Relaxed crystal structures

TlCuZrS3 (Cmcm), relaxed in r2SCAN:
{"group": "Cmcm", "cell": {"a": 3.732, "b": 14.228, "c": 9.809}, "sites": [["Tl", "4c", 0, 0.2567, 0.25], ["Cu", "4c", 0, 0.5375, 0.25], ["Zr", "4a", 0, 0, 0], ["S", "4c", 0, 0.9394, 0.25], ["S", "8f", 0, 0.3787, 0.5519]]}

Tl2PbZrS4 (C2/c), relaxed in r2SCAN:
{"group": "C2/c", "cell": {"a": 15.551, "b": 8.274, "c": 6.828, "beta": 108.91}, "sites": [["Tl", "8f", 0.2494, 0.1268, 0.7637], ["Pb", "4e", 0, 0.6246, 0.25], ["Zr", "4e", 0, 0.1229, 0.25], ["S", "8f", 0.096, 0.1036, 0.0015], ["S", "8f", 0.1059, 0.3388, 0.4634]]}

Tl2CdZrS4 (C2/c), relaxed in r2SCAN:
{"group": "C2/c", "cell": {"a": 15.596, "b": 7.876, "c": 6.595, "beta": 106.87}, "sites": [["Tl", "8f", 0.2509, 0.1281, 0.7563], ["Cd", "4e", 0, 0.6178, 0.25], ["Zr", "4e", 0, 0.127, 0.25], ["S", "8f", 0.0964, 0.1082, 0.9919], ["S", "8f", 0.0986, 0.3598, 0.4771]]}

Tl2ZrS3 (P21/m), relaxed in r2SCAN:
{"group": "P2_1/m", "cell": {"a": 7.962, "b": 3.798, "c": 10.45, "beta": 97.4}, "sites": [["Tl", "2e", 0.4405, 0.25, 0.8386], ["Tl", "2e", 0.7521, 0.25, 0.505], ["Zr", "2e", 0.0866, 0.25, 0.1629], ["S", "2e", 0.8126, 0.25, 0.9835], ["S", "2e", 0.3611, 0.25, 0.3049], ["S", "2e", 0.044, 0.25, 0.717]]}

Tl2CaZrS4 (C2/c), relaxed in r2SCAN:
{"group": "C2/c", "cell": {"a": 15.623, "b": 7.993, "c": 6.749, "beta": 107.72}, "sites": [["Tl", "8f", 0.2483, 0.1276, 0.7577], ["Ca", "4e", 0, 0.6247, 0.25], ["Zr", "4e", 0, 0.1282, 0.25], ["S", "8f", 0.0953, 0.1078, 0.9959], ["S", "8f", 0.1017, 0.3519, 0.4671]]}

Tl2ZrSnS4 (C2/c), relaxed in r2SCAN:
{"group": "C2/c", "cell": {"a": 15.478, "b": 8.129, "c": 6.794, "beta": 108.38}, "sites": [["Tl", "8f", 0.2501, 0.1249, 0.7598], ["Sn", "4e", 0, 0.6257, 0.25], ["Zr", "4e", 0, 0.1244, 0.25], ["S", "8f", 0.095, 0.1112, 0.9955], ["S", "8f", 0.1024, 0.3453, 0.467]]}

Tl2MgZrS4 (C2/c), relaxed in r2SCAN:
{"group": "C2/c", "cell": {"a": 15.61, "b": 7.618, "c": 6.555, "beta": 106.4}, "sites": [["Tl", "8f", 0.2536, 0.1264, 0.7531], ["Mg", "4e", 0, 0.6215, 0.25], ["Zr", "4e", 0, 0.1339, 0.25], ["S", "8f", 0.0943, 0.119, 0.9834], ["S", "8f", 0.0957, 0.3701, 0.477]]}

Ba2ZrS4 (I4/mmm), relaxed in r2SCAN:
{"group": "I4/mmm", "cell": {"a": 4.982, "c": 15.824}, "sites": [["Ba", "4e", 0, 0, 0.3581], ["Zr", "2a", 0, 0, 0], ["S", "4c", 0, 0.5, 0], ["S", "4e", 0, 0, 0.1632]]}
